Relaxed structures from a DFT study of SiI2N(CH3)2 adsorbed on Si-terminated TiSi(210) (axes b < c < a)

They can include metastable forms and reference structures, such as a clean host or a free molecule. Learned potentials proposed many of the starting structures, and made any amorphous part.

A slab (C2H6I2NSi33Ti32), relaxed in rev-vdW-DF2 with the first 36 atoms held:
76
Lattice="10.9641 0 0 -4.5495 8.8918 0 0 0 27.5" pbc="T T F"
Si -0.157 1.901 6
Si 4.657 3.206 6
Si -2.432 6.347 6
Si 2.382 7.652 6
Ti 2.087 3.151 6.142
Ti 6.984 4.295 6.142
Ti -0.188 7.597 6.142
Ti 4.709 8.741 6.142
Ti 1.447 0.019 6.636
Ti 6.344 1.162 6.636
Ti -0.828 4.465 6.636
Ti 4.069 5.608 6.636
Si 3.774 1.107 6.778
Si 8.588 2.413 6.778
Si 1.499 5.553 6.778
Si 6.313 6.859 6.778
Si 8.401 0.67 8.426
Si 2.251 1.975 8.426
Si 6.126 5.116 8.426
Si -0.024 6.421 8.426
Ti -0.319 1.92 8.568
Ti 4.578 3.064 8.568
Ti -2.594 6.366 8.568
Ti 2.303 7.51 8.568
Ti 7.73 3.234 9.062
Ti 1.663 4.377 9.062
Ti 5.455 7.68 9.062
Ti -0.612 8.823 9.062
Si 6.182 1.181 9.204
Si -0.907 4.322 9.204
Si 3.907 5.627 9.204
Si -3.182 8.768 9.204
Si -0.155 0.744 10.852
Si 3.72 3.885 10.852
Si -2.43 5.19 10.852
Si 1.445 8.331 10.852
Ti 8.233 0.688 11.039
Ti 2.17 1.832 11.027
Ti 5.961 5.144 11.03
Ti -0.107 6.273 11.03
Ti 5.326 2.002 11.492
Ti -0.733 3.138 11.493
Ti 3.053 6.457 11.514
Ti -3.019 7.592 11.505
Si 1.519 4.363 11.625
Si -0.758 8.803 11.611
Si 7.639 3.122 11.661
Si 5.357 7.575 11.679
Ti 3.582 3.938 13.348
Ti 1.31 8.394 13.346
Ti -0.203 0.658 13.352
Si 6.152 3.926 13.434
Ti -2.491 5.082 13.368
Si 1.322 2.74 13.51
Si -0.964 7.194 13.484
Si 3.901 8.387 13.529
Ti 2.933 0.834 13.753
Ti 0.65 5.283 13.788
Ti 7.854 1.931 13.94
Ti 5.592 6.351 13.939
Si 5.189 1.874 14.149
Si -0.901 3.185 14.131
Si 2.928 6.315 14.181
Si -3.186 7.681 14.157
Si 8.262 4.975 15.847
H -0.14 6.153 15.908
I 7.716 2.243 16.734
I 5.796 5.762 16.727
C -0.282 5.763 16.937
H 0.386 4.897 17.106
N -1.685 5.439 17.163
H 0.033 6.583 17.605
C -1.989 5.236 18.573
H 7.914 4.998 18.71
H -1.392 4.404 18.99
H -1.762 6.151 19.147

A slab (C2H6I2NSi33Ti32), relaxed in rev-vdW-DF2 with the first 36 atoms held:
76
Lattice="10.9641 0 0 -4.5495 8.8918 0 0 0 27.5" pbc="T T F"
Si -0.157 1.901 6
Si 4.657 3.206 6
Si -2.432 6.347 6
Si 2.382 7.652 6
Ti 2.087 3.151 6.142
Ti 6.984 4.295 6.142
Ti -0.188 7.597 6.142
Ti 4.709 8.741 6.142
Ti 1.447 0.019 6.636
Ti 6.344 1.162 6.636
Ti -0.828 4.465 6.636
Ti 4.069 5.608 6.636
Si 3.774 1.107 6.778
Si 8.588 2.413 6.778
Si 1.499 5.553 6.778
Si 6.313 6.859 6.778
Si 8.401 0.67 8.426
Si 2.251 1.975 8.426
Si 6.126 5.116 8.426
Si -0.024 6.421 8.426
Ti -0.319 1.92 8.568
Ti 4.578 3.064 8.568
Ti -2.594 6.366 8.568
Ti 2.303 7.51 8.568
Ti 7.73 3.234 9.062
Ti 1.663 4.377 9.062
Ti 5.455 7.68 9.062
Ti -0.612 8.823 9.062
Si 6.182 1.181 9.204
Si -0.907 4.322 9.204
Si 3.907 5.627 9.204
Si -3.182 8.768 9.204
Si -0.155 0.744 10.852
Si 3.72 3.885 10.852
Si -2.43 5.19 10.852
Si 1.445 8.331 10.852
Ti 8.234 0.687 11.032
Ti 2.17 1.827 11.026
Ti 5.965 5.13 11.027
Ti -0.1 6.274 11.033
Ti 5.324 2.02 11.492
Ti -0.733 3.143 11.504
Ti 3.041 6.446 11.512
Ti -3.012 7.592 11.487
Si 7.637 3.123 11.624
Si 5.353 7.572 11.615
Si 1.517 4.358 11.665
Si -0.753 8.822 11.682
Ti -0.184 0.597 13.35
Ti 3.628 3.853 13.341
Ti -2.458 5.048 13.343
Si -0.953 7.136 13.448
Ti 1.327 8.338 13.374
Si 1.32 2.698 13.486
Si 6.208 3.896 13.51
Si 3.942 8.351 13.504
Ti 5.649 6.332 13.744
Ti 7.881 1.88 13.779
Ti 2.948 0.814 14.017
Ti 0.68 5.244 13.967
Si 3.103 6.21 14.147
Si -3.182 7.558 14.14
Si 5.292 1.828 14.157
Si -0.917 3.134 14.183
Si 1.516 7.346 15.658
N 0.642 5.801 16.146
H -1.215 6.84 16.326
H 2.359 4.566 16.458
I 2.67 0.997 16.677
H -1.252 5.121 16.818
C -0.652 6.045 16.83
C 1.387 4.779 16.922
H 0.799 3.849 16.956
I 2.82 8.06 17.698
H -0.474 6.348 17.877
H 1.561 5.132 17.953

A slab (C2H6I2NSi33Ti32), relaxed in rev-vdW-DF2 with the first 36 atoms held:
76
Lattice="10.9641 0 0 -4.5495 8.8918 0 0 0 27.5" pbc="T T F"
Si -0.157 1.901 6
Si 4.657 3.206 6
Si -2.432 6.347 6
Si 2.382 7.652 6
Ti 2.087 3.151 6.142
Ti 6.984 4.295 6.142
Ti -0.188 7.597 6.142
Ti 4.709 8.741 6.142
Ti 1.447 0.019 6.636
Ti 6.344 1.162 6.636
Ti -0.828 4.465 6.636
Ti 4.069 5.608 6.636
Si 3.774 1.107 6.778
Si 8.588 2.413 6.778
Si 1.499 5.553 6.778
Si 6.313 6.859 6.778
Si 8.401 0.67 8.426
Si 2.251 1.975 8.426
Si 6.126 5.116 8.426
Si -0.024 6.421 8.426
Ti -0.319 1.92 8.568
Ti 4.578 3.064 8.568
Ti -2.594 6.366 8.568
Ti 2.303 7.51 8.568
Ti 7.73 3.234 9.062
Ti 1.663 4.377 9.062
Ti 5.455 7.68 9.062
Ti -0.612 8.823 9.062
Si 6.182 1.181 9.204
Si -0.907 4.322 9.204
Si 3.907 5.627 9.204
Si -3.182 8.768 9.204
Si -0.155 0.744 10.852
Si 3.72 3.885 10.852
Si -2.43 5.19 10.852
Si 1.445 8.331 10.852
Ti 8.241 0.681 11.036
Ti 2.18 1.829 11.037
Ti 5.955 5.132 11.017
Ti -0.112 6.285 11.029
Ti 5.323 2.004 11.499
Ti -0.745 3.147 11.481
Ti 3.058 6.459 11.474
Ti -2.994 7.585 11.497
Si 7.624 3.131 11.613
Si 1.512 4.38 11.662
Si 5.376 7.556 11.678
Si -0.753 8.811 11.678
Ti -2.457 5.061 13.347
Ti -0.201 0.612 13.35
Si 1.281 2.676 13.424
Ti 3.584 3.905 13.365
Ti 1.348 8.354 13.353
Si 6.191 3.916 13.485
Si -0.925 7.148 13.542
Si 3.926 8.373 13.512
Ti 7.848 1.886 13.746
Ti 2.933 0.821 13.939
Ti 0.674 5.208 13.967
Ti 5.602 6.348 14.01
Si -0.962 3.117 14.105
Si 2.942 6.314 14.062
Si -3.167 7.605 14.132
Si 5.273 1.833 14.152
Si 2.546 3.722 15.554
N 1.129 4.69 16.225
H -0.242 3.08 16.554
H 2.492 6.31 16.612
I 5.649 6.167 16.696
I 2.358 1.304 16.75
C 0.078 4.016 17.027
C 1.57 5.877 17.019
H 0.779 6.644 16.992
H -0.795 4.681 17.116
H 0.46 3.788 18.037
H 1.755 5.584 18.067
